Relaxed point defects in HfSn2O6 (Pmma)

Each is one defect in a periodic cell, named by the atoms that it adds and removes. Nearby atoms may have rearranged, and its site needn't be the most stable one. Unless it was free, the lattice is the bulk crystal's, which may come from another functional.

One O vacancy (Hf16O95Sn32, charge +2), loosely relaxed in r2SCAN:
143
Lattice="6.7727 -6.4135 0 6.7727 6.4135 0 0 0 20.3146" pbc="T T T"
O 5.07 -3.206 0.371
O 5.07 -0.006 0.363
O 11.844 -0.003 0.371
O 5.068 3.211 0.363
O 7.147 -4.811 1.66
Hf 8.463 -3.207 1.698
O 3.004 -1.603 1.671
Hf 5.075 -1.601 1.719
O 7.146 -1.606 1.668
O 9.777 -1.604 1.672
Hf 1.69 -0.002 1.699
Hf 8.462 -0.002 1.706
O 3.004 1.602 1.659
Hf 5.076 1.602 1.706
O 7.147 1.603 1.662
O 9.777 1.602 1.666
Hf 11.849 1.602 1.72
Hf 8.463 3.207 1.706
Hf 5.075 4.806 1.719
O 7.146 4.81 1.667
O 5.075 -3.208 3.023
O 5.076 0.004 3.02
O 11.848 -0.001 3.023
O 5.076 3.201 3.02
O 8.464 -3.209 3.763
O 1.691 0 3.763
O 8.464 -0.001 3.769
O 8.464 3.206 3.769
O 6.394 -4.811 5.086
Sn 8.463 -4.811 5.099
Sn 5.077 -3.207 5.092
O 3.76 -1.603 5.088
O 6.394 -1.604 5.086
Sn 8.464 -1.606 5.1
O 10.533 -1.605 5.088
Sn 5.078 0.001 5.091
Sn 11.85 -0.001 5.092
O 3.759 1.603 5.089
O 6.395 1.602 5.089
Sn 8.463 1.602 5.102
O 10.532 1.603 5.089
Sn 5.078 3.205 5.091
O 6.394 4.809 5.087
Sn 8.464 4.811 5.1
O 8.461 -3.209 6.413
O 1.689 0.001 6.413
O 8.462 -0.002 6.412
O 8.462 3.207 6.411
O 5.081 -3.208 7.161
O 5.076 0 7.163
O 11.853 -0.001 7.161
O 5.076 3.205 7.163
O 7.15 -4.811 8.511
Sn 8.463 -3.206 8.475
O 3.003 -1.603 8.493
Sn 5.074 -1.603 8.465
O 7.147 -1.606 8.501
O 9.776 -1.606 8.494
Sn 11.847 -1.605 8.464
Sn 1.69 -0.002 8.475
Sn 8.463 -0.001 8.47
O 3.002 1.602 8.508
Sn 5.076 1.602 8.469
O 7.146 1.603 8.495
O 9.777 1.602 8.49
Sn 11.848 1.602 8.465
Sn 8.463 3.206 8.47
O 7.147 4.811 8.501
O 5.066 -3.206 9.786
O 5.068 -0.003 9.793
O 11.839 -0.002 9.787
O 5.068 3.208 9.793
O 8.466 0.002 10.55
O 8.466 3.202 10.549
O 8.479 -3.197 10.575
O 1.706 -0.012 10.575
O 6.409 -4.811 11.831
Sn 5.086 -3.214 11.83
Sn 8.456 -1.591 11.849
Sn 5.074 -0.004 11.841
Sn 11.858 0.006 11.83
Sn 1.697 1.602 11.841
Sn 8.455 1.602 11.839
Sn 5.073 3.209 11.841
Sn 8.456 4.795 11.849
O 3.758 -1.616 11.919
O 6.389 -1.608 11.889
O 10.53 -1.592 11.918
O 3.756 1.602 11.901
O 6.381 1.603 11.886
O 10.538 1.603 11.916
O 6.389 4.812 11.89
O 8.433 -3.228 13.224
O 1.66 0.019 13.224
O 8.443 0.004 13.175
O 8.444 3.201 13.175
O 5.216 -3.271 13.924
O 5.041 -0.019 13.924
O 11.987 0.062 13.924
O 5.038 3.223 13.924
Sn 8.708 -3.054 15.221
O 3.111 -1.756 15.217
Sn 5.174 -1.64 15.216
O 7.215 -1.63 15.213
O 9.884 -1.452 15.219
Sn 1.934 -0.155 15.221
Sn 8.401 0.025 15.223
O 2.937 1.602 15.202
Sn 5.069 1.602 15.211
O 7.1 1.603 15.213
O 9.692 1.602 15.211
Sn 11.655 1.603 15.213
Sn 8.402 3.18 15.223
Sn 5.174 4.844 15.216
O 7.215 4.835 15.213
O 5.204 -3.276 16.511
O 5.042 -0.016 16.507
O 11.98 0.068 16.51
O 5.041 3.22 16.507
O 8.436 -3.238 17.202
O 1.663 0.029 17.203
O 8.442 0.006 17.26
O 8.444 3.2 17.259
O 3.756 -1.614 18.545
O 10.529 -1.594 18.545
O 6.398 -4.81 18.629
Hf 8.46 -4.811 18.624
Hf 5.082 -3.211 18.65
O 6.389 -1.605 18.567
Hf 8.457 -1.588 18.608
Hf 5.072 -0.002 18.629
Hf 11.855 0.003 18.649
O 3.755 1.601 18.562
O 6.385 1.603 18.578
Hf 8.456 1.603 18.614
O 10.534 1.602 18.555
Hf 5.07 3.206 18.628
O 6.389 4.81 18.568
Hf 8.457 4.793 18.608
O 8.472 -3.2 19.883
O 1.698 -0.008 19.883
O 8.462 -0.01 19.901
O 8.463 3.215 19.901

One O vacancy (Hf16O95Sn32, charge +1, atomic moments summing to 0.6 μB), loosely relaxed in r2SCAN:
143
Lattice="6.7727 -6.4135 0 6.7727 6.4135 0 0 0 20.3146" pbc="T T T"
O 5.073 -3.206 0.382
O 5.073 -0.005 0.375
O 11.845 -0.003 0.381
O 5.073 3.21 0.374
O 7.148 -4.811 1.677
Hf 8.464 -3.206 1.7
O 3.006 -1.605 1.689
Hf 5.076 -1.601 1.716
O 7.147 -1.605 1.684
O 9.778 -1.604 1.689
Hf 1.691 -0.002 1.7
Hf 8.463 -0.002 1.7
O 3.005 1.602 1.679
Hf 5.076 1.602 1.703
O 7.148 1.602 1.676
O 9.778 1.602 1.682
Hf 11.849 1.602 1.717
Hf 8.463 3.206 1.7
Hf 5.076 4.805 1.716
O 7.147 4.809 1.684
O 5.075 -3.208 3.027
O 5.075 0.003 3.024
O 11.848 -0.001 3.027
O 5.075 3.201 3.024
O 8.462 -3.208 3.771
O 1.689 0 3.771
O 8.462 0 3.771
O 8.462 3.205 3.771
O 6.391 -4.811 5.088
Sn 8.459 -4.811 5.098
Sn 5.074 -3.207 5.088
O 3.756 -1.603 5.088
O 6.391 -1.603 5.086
Sn 8.459 -1.604 5.097
O 10.529 -1.605 5.088
Sn 5.074 0.001 5.088
Sn 11.847 -0.001 5.088
O 3.755 1.603 5.091
O 6.391 1.603 5.089
Sn 8.459 1.602 5.099
O 10.529 1.603 5.09
Sn 5.074 3.205 5.088
O 6.391 4.809 5.086
Sn 8.459 4.809 5.097
O 8.457 -3.208 6.409
O 1.684 -0.001 6.409
O 8.458 -0.001 6.409
O 8.458 3.207 6.409
O 5.08 -3.207 7.155
O 5.076 0 7.156
O 11.852 -0.001 7.155
O 5.076 3.205 7.156
O 7.147 -4.811 8.491
Sn 8.462 -3.206 8.468
O 3.003 -1.605 8.474
Sn 5.073 -1.603 8.462
O 7.145 -1.604 8.486
O 9.776 -1.604 8.475
Sn 11.846 -1.605 8.462
Sn 1.689 -0.002 8.468
Sn 8.462 0 8.468
O 3.002 1.602 8.483
Sn 5.074 1.603 8.465
O 7.145 1.602 8.484
O 9.777 1.602 8.474
Sn 11.847 1.603 8.462
Sn 8.462 3.205 8.469
O 7.145 4.809 8.486
O 5.065 -3.206 9.778
O 5.069 -0.002 9.783
O 11.838 -0.002 9.778
O 5.069 3.207 9.783
O 8.48 -3.2 10.545
O 1.708 -0.008 10.545
O 8.473 0.002 10.541
O 8.473 3.203 10.541
O 6.403 -4.811 11.821
Sn 5.088 -3.21 11.832
Sn 8.465 -1.597 11.844
Sn 5.08 -0.001 11.84
Sn 11.86 0.002 11.832
Sn 1.699 1.603 11.83
Sn 8.466 1.602 11.844
Sn 5.08 3.207 11.84
Sn 8.465 4.802 11.844
O 3.765 -1.61 11.889
O 6.396 -1.604 11.855
O 10.538 -1.598 11.887
O 3.764 1.603 11.869
O 6.395 1.603 11.859
O 10.542 1.603 11.889
O 6.396 4.809 11.855
O 8.437 -3.221 13.176
O 1.665 0.012 13.176
O 8.464 0.001 13.168
O 8.464 3.204 13.168
O 5.169 -3.235 13.914
O 5.075 -0.007 13.91
O 11.94 0.027 13.914
O 5.076 3.212 13.91
Sn 8.55 -3.162 15.224
O 3.05 -1.642 15.22
Sn 5.123 -1.613 15.217
O 7.177 -1.607 15.219
O 9.823 -1.567 15.22
Sn 1.778 -0.047 15.224
Sn 8.452 0.004 15.225
O 3.005 1.602 15.214
Sn 5.103 1.602 15.214
O 7.15 1.602 15.215
O 9.759 1.602 15.213
Sn 11.767 1.602 15.218
Sn 8.451 3.2 15.225
Sn 5.123 4.818 15.217
O 7.177 4.812 15.219
O 5.152 -3.237 16.527
O 5.077 -0.005 16.527
O 11.924 0.028 16.527
O 5.078 3.21 16.527
O 8.441 -3.23 17.26
O 1.668 0.021 17.26
O 8.465 0.003 17.272
O 8.465 3.202 17.272
O 6.397 -4.811 18.637
Hf 5.084 -3.209 18.643
O 3.763 -1.609 18.577
O 6.395 -1.604 18.601
Hf 8.464 -1.597 18.607
O 10.536 -1.6 18.577
Hf 5.078 -0.001 18.622
Hf 11.857 0.001 18.642
Hf 1.693 1.602 18.628
O 3.762 1.602 18.596
O 6.394 1.602 18.601
Hf 8.465 1.602 18.61
O 10.539 1.602 18.586
Hf 5.078 3.205 18.622
O 6.395 4.809 18.601
Hf 8.464 4.801 18.607
O 8.473 -3.198 19.914
O 1.7 -0.011 19.914
O 8.468 -0.007 19.914
O 8.468 3.211 19.914

One Hf vacancy (Hf15O96Sn32, charge -4), loosely relaxed in r2SCAN:
143
Lattice="6.7727 -6.4135 0 6.7727 6.4135 0 0 0 20.3146" pbc="T T T"
O 5.082 -3.19 0.43
O 5.076 -0.017 0.431
O 11.854 -0.019 0.43
O 5.077 3.223 0.431
Hf 8.466 -3.208 1.644
Hf 1.695 0 1.644
Hf 8.467 -0.01 1.638
Hf 8.466 3.215 1.638
Hf 5.09 -4.811 1.681
Hf 5.08 -1.604 1.722
Hf 5.069 1.603 1.682
Hf 5.08 4.809 1.722
O 7.143 -4.811 1.771
O 3.025 -1.631 1.84
O 7.135 -1.578 1.837
O 9.798 -1.578 1.839
O 3.017 1.603 1.775
O 7.144 1.602 1.758
O 9.788 1.603 1.758
O 7.135 4.784 1.836
O 5.088 -3.227 3.07
O 5.072 0.018 3.071
O 11.861 0.018 3.071
O 5.073 3.188 3.071
O 8.467 -3.208 3.841
O 1.694 0 3.841
O 8.467 0.011 3.813
O 8.467 3.194 3.813
Sn 5.082 -3.209 5.09
Sn 8.467 -1.599 5.085
Sn 5.079 0.001 5.09
Sn 11.854 0.001 5.09
Sn 1.694 1.603 5.105
Sn 8.467 1.603 5.091
Sn 5.079 3.204 5.09
Sn 8.467 4.804 5.085
O 6.396 -4.811 5.173
O 3.766 -1.607 5.155
O 6.395 -1.601 5.155
O 10.539 -1.601 5.155
O 3.765 1.603 5.173
O 6.396 1.603 5.166
O 10.538 1.603 5.165
O 6.395 4.807 5.155
O 8.466 -3.201 6.441
O 1.694 -0.007 6.441
O 8.466 -0.001 6.433
O 8.466 3.207 6.433
O 5.082 -3.206 7.17
O 5.08 -0.002 7.17
O 11.855 -0.002 7.171
O 5.08 3.207 7.171
Sn 5.082 -4.811 8.468
O 7.149 -4.811 8.488
Sn 8.467 -3.206 8.474
O 3.013 -1.606 8.484
Sn 5.081 -1.604 8.469
O 7.148 -1.602 8.485
O 9.786 -1.602 8.484
Sn 1.694 -0.002 8.474
Sn 8.467 -0.001 8.471
O 3.012 1.603 8.487
Sn 5.08 1.603 8.468
O 7.149 1.603 8.483
O 9.785 1.603 8.482
Sn 8.467 3.207 8.471
Sn 5.081 4.81 8.469
O 7.148 4.808 8.485
O 5.08 -3.207 9.775
O 5.079 -0.001 9.775
O 11.853 -0.001 9.775
O 5.079 3.206 9.775
O 8.468 -3.201 10.523
O 1.696 -0.007 10.523
O 8.468 -0.001 10.521
O 8.468 3.206 10.521
O 6.399 -4.811 11.784
Sn 5.082 -3.208 11.843
O 3.766 -1.606 11.795
O 6.396 -1.602 11.794
O 10.538 -1.602 11.795
Sn 5.08 0 11.843
Sn 11.855 0.001 11.843
Sn 1.695 1.603 11.844
O 3.763 1.603 11.784
O 6.395 1.603 11.788
Sn 8.467 1.603 11.846
O 10.54 1.603 11.789
Sn 5.08 3.206 11.843
O 6.396 4.808 11.794
Sn 8.467 -1.597 11.858
Sn 8.468 4.803 11.858
O 8.467 -3.209 13.119
O 1.694 0.001 13.119
O 8.467 0.012 13.127
O 8.466 3.193 13.127
O 5.091 -3.217 13.867
O 5.073 0.009 13.868
O 11.863 0.009 13.867
O 5.073 3.197 13.867
O 7.145 -4.811 15.095
O 3.028 -1.629 15.055
O 7.135 -1.579 15.055
O 9.801 -1.58 15.057
O 3.018 1.603 15.096
O 7.141 1.602 15.137
O 9.794 1.603 15.137
O 7.135 4.785 15.056
Sn 5.095 -4.811 15.221
Sn 8.468 -3.209 15.215
Sn 5.082 -1.604 15.203
Sn 1.695 0.002 15.215
Sn 8.468 -0.003 15.242
Sn 5.068 1.603 15.221
Sn 8.467 3.209 15.242
Sn 5.082 4.81 15.203
O 5.085 -3.201 16.496
O 5.078 -0.008 16.497
O 11.857 -0.007 16.497
O 5.079 3.213 16.497
O 8.462 -3.003 17.139
O 1.696 -0.206 17.138
O 8.469 0.026 17.253
O 8.468 3.178 17.253
O 6.321 -4.812 18.627
Hf 5.174 -3.238 18.62
Hf 8.467 -1.737 18.582
O 3.775 -1.63 18.612
O 6.388 -1.579 18.615
O 10.546 -1.581 18.611
Hf 1.695 -1.471 18.583
Hf 4.988 0.03 18.62
Hf 11.945 0.029 18.62
O 3.841 1.603 18.625
O 6.41 1.603 18.625
Hf 8.467 1.602 18.604
O 10.525 1.602 18.625
Hf 4.989 3.175 18.62
O 6.389 4.786 18.615
O 8.467 0.02 19.955
O 8.467 3.185 19.955
O 8.469 -2.988 20.082
O 1.702 -0.22 20.082

One Hf vacancy (Hf15O96Sn32, charge -3, atomic moments summing to 0.8 μB), loosely relaxed in r2SCAN:
143
Lattice="6.7727 -6.4135 0 6.7727 6.4135 0 0 0 20.3146" pbc="T T T"
O 5.082 -3.191 0.419
O 5.078 -0.017 0.419
O 11.855 -0.016 0.421
O 5.077 3.22 0.421
Hf 8.472 -0.007 1.645
Hf 8.46 3.213 1.646
Hf 5.083 -4.813 1.686
Hf 8.474 -3.213 1.666
Hf 5.08 -1.604 1.72
Hf 1.686 0.004 1.667
Hf 5.076 1.604 1.687
O 7.146 1.599 1.745
O 9.786 1.606 1.745
Hf 5.08 4.809 1.722
O 7.143 -4.81 1.756
O 3.019 -1.622 1.81
O 7.141 -1.587 1.809
O 9.796 -1.583 1.821
O 3.016 1.601 1.758
O 7.137 4.788 1.82
O 5.087 -3.223 3.06
O 5.072 0.014 3.06
O 11.86 0.018 3.062
O 5.072 3.188 3.062
O 8.466 -3.209 3.832
O 1.695 0.001 3.832
O 8.466 0.009 3.801
O 8.469 3.196 3.802
Sn 5.082 -3.21 5.09
O 3.766 -1.607 5.137
O 6.395 -1.602 5.137
Sn 8.468 -1.598 5.088
O 10.54 -1.601 5.139
Sn 5.079 0.001 5.09
Sn 11.855 0.002 5.09
Sn 1.694 1.602 5.11
O 6.397 1.602 5.148
Sn 8.467 1.602 5.09
O 10.537 1.603 5.148
Sn 5.079 3.204 5.09
O 6.395 4.807 5.139
Sn 8.467 4.804 5.088
O 6.397 -4.81 5.158
O 3.764 1.602 5.158
O 8.466 -3.2 6.436
O 1.694 -0.008 6.436
O 8.466 -0.001 6.427
O 8.466 3.205 6.426
O 5.083 -3.206 7.167
O 5.081 -0.002 7.167
O 11.855 -0.002 7.167
O 5.081 3.207 7.167
Sn 5.082 -4.811 8.467
O 7.151 -4.81 8.485
Sn 8.467 -3.205 8.472
O 3.013 -1.606 8.482
Sn 5.081 -1.604 8.468
O 7.149 -1.601 8.483
O 9.785 -1.601 8.483
Sn 1.694 -0.002 8.472
Sn 8.467 0 8.47
O 3.011 1.603 8.484
Sn 5.08 1.603 8.467
O 7.149 1.603 8.481
O 9.785 1.603 8.48
Sn 8.467 3.206 8.47
Sn 5.081 4.81 8.468
O 7.149 4.807 8.483
O 5.081 -3.207 9.776
O 5.079 -0.001 9.776
O 11.854 -0.001 9.776
O 5.079 3.206 9.776
O 8.469 -3.2 10.524
O 1.696 -0.008 10.524
O 8.468 0.001 10.525
O 8.468 3.205 10.525
O 6.399 -4.81 11.797
Sn 5.082 -3.208 11.842
O 3.766 -1.605 11.809
O 6.396 -1.603 11.808
O 10.539 -1.602 11.808
Sn 5.08 0 11.842
Sn 11.855 0.001 11.842
Sn 1.695 1.603 11.835
O 3.764 1.603 11.797
O 6.395 1.603 11.803
Sn 8.468 1.603 11.847
O 10.54 1.604 11.803
Sn 5.08 3.206 11.842
O 6.396 4.808 11.807
Sn 8.468 -1.596 11.853
Sn 8.467 4.802 11.853
O 8.467 -3.21 13.12
O 1.695 0.002 13.121
O 8.465 0.01 13.137
O 8.468 3.197 13.137
O 5.088 -3.215 13.877
O 5.075 0.007 13.877
O 11.863 0.009 13.875
O 5.075 3.197 13.876
O 7.145 -4.809 15.118
O 3.024 -1.62 15.093
O 7.139 -1.587 15.089
O 9.799 -1.585 15.082
O 3.017 1.601 15.119
O 7.137 4.791 15.085
Sn 5.091 -4.811 15.222
Sn 8.472 -3.211 15.199
Sn 5.082 -1.604 15.204
Sn 1.69 0.004 15.2
Sn 8.47 -0.003 15.239
Sn 5.072 1.603 15.222
O 7.144 1.601 15.156
O 9.792 1.605 15.155
Sn 8.465 3.209 15.24
Sn 5.081 4.81 15.201
O 5.08 -3.199 16.507
O 5.083 -0.01 16.508
O 11.852 -0.008 16.506
O 5.083 3.215 16.506
O 8.456 -3.014 17.144
O 1.705 -0.192 17.147
O 8.468 0.023 17.258
O 8.468 3.182 17.259
O 6.321 -4.818 18.608
Hf 5.162 -3.234 18.621
Hf 8.468 -1.716 18.587
O 3.771 -1.625 18.618
O 6.391 -1.584 18.618
O 10.541 -1.589 18.618
Hf 1.694 -1.494 18.59
Hf 5 0.026 18.622
Hf 11.926 0.016 18.622
O 3.842 1.609 18.608
O 6.404 1.602 18.632
Hf 8.467 1.601 18.605
O 10.531 1.603 18.633
Hf 5.007 3.189 18.622
O 6.394 4.794 18.62
O 8.466 0.019 19.949
O 8.467 3.186 19.949
O 8.454 -2.993 20.072
O 1.713 -0.215 20.072

One Sn vacancy (Hf16O96Sn31, charge -4), loosely relaxed in r2SCAN:
143
Lattice="6.7727 -6.4135 0 6.7727 6.4135 0 0 0 20.3146" pbc="T T T"
O 5.089 -3.237 0.333
O 5.07 0.032 0.333
O 11.863 0.032 0.333
O 5.071 3.177 0.334
O 3.023 -1.631 1.541
O 7.134 -1.574 1.539
O 9.798 -1.574 1.54
O 7.136 4.782 1.542
O 7.14 -4.808 1.644
O 3.019 1.605 1.644
Hf 5.095 -4.809 1.746
Hf 5.079 -1.603 1.673
Hf 8.466 -0.01 1.745
Hf 5.064 1.604 1.747
O 7.146 1.604 1.655
O 9.786 1.603 1.655
Hf 8.466 3.216 1.744
Hf 5.08 4.811 1.673
Hf 8.465 -3.204 1.78
Hf 1.693 0.003 1.777
O 5.065 -3.174 2.98
O 5.093 -0.032 2.98
O 11.839 -0.031 2.98
O 5.095 3.24 2.98
O 8.463 -2.932 3.63
O 1.692 -0.273 3.632
O 8.466 -0.001 3.765
O 8.466 3.211 3.765
O 6.313 -4.81 5.061
Sn 5.129 -3.225 5.095
Sn 8.465 -1.675 5.146
O 3.785 -1.647 5.114
O 6.372 -1.558 5.116
O 10.558 -1.558 5.114
Sn 5.029 0.02 5.096
Sn 11.901 0.02 5.096
O 3.845 1.604 5.06
O 6.443 1.605 5.089
Sn 8.465 1.604 5.095
O 10.487 1.605 5.089
Sn 5.028 3.189 5.096
O 6.372 4.767 5.115
Sn 1.692 -1.531 5.151
O 8.465 0.007 6.438
O 8.464 3.199 6.438
O 8.467 -3.081 6.513
O 1.694 -0.124 6.514
O 5.071 -3.197 7.206
O 5.087 -0.007 7.207
O 11.843 -0.007 7.207
O 5.087 3.216 7.207
Sn 8.465 -3.208 8.444
Sn 1.692 0.001 8.444
Sn 5.101 -4.809 8.466
Sn 5.079 -1.602 8.489
Sn 11.851 -1.602 8.489
Sn 8.465 0 8.468
Sn 5.056 1.604 8.466
O 7.142 1.604 8.539
O 9.788 1.604 8.538
Sn 8.465 3.209 8.468
O 7.145 -4.81 8.603
O 3.022 -1.63 8.619
O 7.135 -1.575 8.618
O 9.795 -1.576 8.618
O 3.013 1.604 8.604
O 7.135 4.783 8.619
O 5.081 -3.215 9.82
O 5.076 0.01 9.82
O 11.853 0.01 9.82
O 5.075 3.198 9.82
O 8.466 -3.202 10.562
O 1.693 -0.003 10.562
O 8.466 0.016 10.57
O 8.466 3.193 10.57
Sn 8.465 -4.809 11.831
Sn 5.08 -3.207 11.845
Sn 1.693 -1.602 11.837
Sn 8.465 -1.602 11.837
Sn 5.077 0.002 11.846
Sn 11.854 0.002 11.845
Sn 5.078 3.207 11.846
O 6.396 -4.809 11.895
O 3.764 -1.604 11.887
O 6.394 -1.601 11.887
O 10.536 -1.6 11.887
O 3.762 1.605 11.896
O 6.394 1.604 11.896
Sn 8.465 1.604 11.861
O 10.536 1.604 11.897
O 6.394 4.809 11.887
O 8.465 -3.206 13.168
O 1.692 0.001 13.168
O 8.464 -0.003 13.175
O 8.464 3.212 13.175
O 5.081 -3.207 13.904
O 5.08 0.001 13.904
O 11.854 0.001 13.904
O 5.079 3.207 13.904
Sn 5.08 -4.809 15.215
O 7.146 -4.81 15.208
Sn 8.466 -3.205 15.228
O 3.015 -1.603 15.198
Sn 5.079 -1.603 15.212
O 7.144 -1.603 15.199
O 9.787 -1.603 15.198
Sn 1.693 -0.001 15.228
Sn 8.466 -0.002 15.232
O 3.013 1.604 15.207
Sn 5.079 1.604 15.215
O 7.146 1.604 15.206
O 9.785 1.604 15.205
Sn 8.466 3.21 15.232
Sn 5.079 4.811 15.212
O 7.144 4.81 15.2
O 5.078 -3.204 16.515
O 5.079 -0.001 16.515
O 11.851 -0.001 16.515
O 5.079 3.209 16.515
O 8.467 -3.191 17.257
O 1.694 -0.014 17.257
O 8.467 -0.008 17.26
O 8.467 3.216 17.26
O 6.394 -4.809 18.542
O 3.765 1.604 18.542
O 6.393 1.604 18.549
O 10.539 1.604 18.549
Hf 5.082 -3.21 18.625
Hf 1.693 -1.6 18.646
O 3.768 -1.606 18.573
O 6.392 -1.599 18.573
Hf 8.466 -1.605 18.647
O 10.54 -1.6 18.573
Hf 5.077 0.004 18.626
Hf 11.855 0.004 18.626
Hf 1.693 1.604 18.618
Hf 8.466 1.604 18.61
Hf 5.077 3.204 18.626
O 6.392 4.807 18.573
O 8.466 -3.214 19.872
O 1.693 0.009 19.87
O 8.466 0.022 19.89
O 8.465 3.186 19.89

One Sn vacancy (Hf16O96Sn31, charge -3, atomic moments summing to 0.8 μB), loosely relaxed in r2SCAN:
143
Lattice="6.7727 -6.4135 0 6.7727 6.4135 0 0 0 20.3146" pbc="T T T"
O 11.86 0.026 0.35
O 5.087 -3.231 0.35
O 5.072 0.025 0.35
O 5.072 3.183 0.35
O 3.025 -1.631 1.561
O 7.133 -1.574 1.562
O 9.798 -1.574 1.562
O 7.133 4.782 1.562
Hf 5.093 -4.809 1.735
O 7.139 -4.809 1.654
Hf 5.079 -1.603 1.681
Hf 11.852 -1.602 1.68
Hf 8.465 -0.009 1.729
O 3.02 1.604 1.653
Hf 5.065 1.604 1.734
O 7.145 1.604 1.667
O 9.786 1.604 1.667
Hf 8.466 3.217 1.729
Hf 8.465 -3.208 1.775
Hf 1.693 0.003 1.774
O 5.072 -3.182 3.004
O 5.087 -0.024 3.003
O 11.845 -0.023 3.003
O 5.087 3.232 3.003
O 8.465 -2.948 3.639
O 1.693 -0.257 3.638
O 8.465 0.004 3.769
O 8.465 3.203 3.768
O 6.343 -4.81 5.068
Sn 5.115 -3.215 5.103
Sn 8.465 -1.665 5.127
O 3.779 -1.633 5.129
O 6.379 -1.573 5.129
O 10.552 -1.573 5.13
Sn 1.692 -1.541 5.126
Sn 5.045 0.009 5.102
Sn 11.887 0.01 5.103
O 3.823 1.604 5.056
O 6.424 1.604 5.091
Sn 8.464 1.604 5.095
O 10.504 1.604 5.09
Sn 5.045 3.199 5.102
O 6.379 4.781 5.13
O 8.463 0.003 6.428
O 8.463 3.205 6.428
O 8.46 -3.121 6.491
O 1.692 -0.079 6.489
O 5.076 -3.204 7.198
O 5.081 0 7.196
O 11.849 -0.002 7.198
O 5.081 3.209 7.196
Sn 5.092 -4.809 8.477
Sn 8.464 -3.209 8.46
Sn 5.078 -1.602 8.485
Sn 11.851 -1.603 8.485
Sn 1.691 0.004 8.462
Sn 8.465 0 8.469
Sn 5.065 1.605 8.477
O 7.144 1.604 8.519
O 9.785 1.604 8.518
Sn 8.465 3.207 8.469
O 7.144 -4.809 8.575
O 3.017 -1.62 8.571
O 7.139 -1.585 8.573
O 9.79 -1.586 8.572
O 3.012 1.605 8.574
O 7.139 4.793 8.572
O 5.078 -3.21 9.81
O 5.078 0.005 9.809
O 11.851 0.005 9.81
O 5.078 3.203 9.81
O 8.466 -3.202 10.556
O 1.694 -0.003 10.556
O 8.466 0.009 10.558
O 8.467 3.199 10.558
Sn 5.08 -3.207 11.847
Sn 1.693 -1.603 11.842
Sn 8.466 -1.602 11.842
Sn 5.078 0.001 11.847
Sn 11.853 0.001 11.847
Sn 1.693 1.604 11.838
Sn 5.078 3.206 11.847
O 6.396 -4.81 11.878
O 3.764 -1.604 11.874
O 6.395 -1.602 11.873
O 10.537 -1.602 11.874
O 3.763 1.604 11.878
O 6.395 1.604 11.877
Sn 8.466 1.604 11.853
O 10.537 1.604 11.878
O 6.395 4.809 11.873
O 8.465 -3.206 13.165
O 1.692 0.001 13.165
O 8.465 0 13.169
O 8.465 3.208 13.169
O 5.081 -3.207 13.904
O 5.081 0.002 13.904
O 11.854 0.002 13.904
O 5.08 3.206 13.904
Sn 5.081 -4.809 15.216
O 7.147 -4.809 15.212
Sn 8.466 -3.205 15.227
O 3.014 -1.603 15.201
Sn 5.08 -1.602 15.212
O 7.145 -1.602 15.202
O 9.787 -1.602 15.201
Sn 1.693 -0.001 15.227
Sn 8.466 -0.002 15.229
O 3.013 1.604 15.211
Sn 5.079 1.604 15.216
O 7.147 1.604 15.212
O 9.785 1.604 15.211
Sn 8.466 3.21 15.229
Sn 5.08 4.811 15.212
O 7.145 4.81 15.202
O 5.079 -3.203 16.522
O 5.079 -0.002 16.522
O 11.852 -0.002 16.522
O 5.079 3.21 16.522
O 8.467 -3.194 17.263
O 1.694 -0.011 17.263
O 8.467 -0.009 17.265
O 8.467 3.217 17.265
O 6.393 -4.809 18.56
Hf 5.082 -3.208 18.625
Hf 1.693 -1.597 18.642
O 3.768 -1.606 18.589
O 6.391 -1.599 18.588
Hf 8.466 -1.608 18.642
O 10.54 -1.599 18.589
Hf 5.077 0.003 18.625
Hf 11.855 0.003 18.624
Hf 1.693 1.604 18.622
O 3.766 1.604 18.561
O 6.392 1.604 18.566
Hf 8.466 1.604 18.604
O 10.539 1.604 18.566
Hf 5.077 3.205 18.624
O 6.391 4.808 18.588
O 8.465 -3.212 19.884
O 1.692 0.007 19.883
O 8.465 0.022 19.898
O 8.465 3.187 19.898
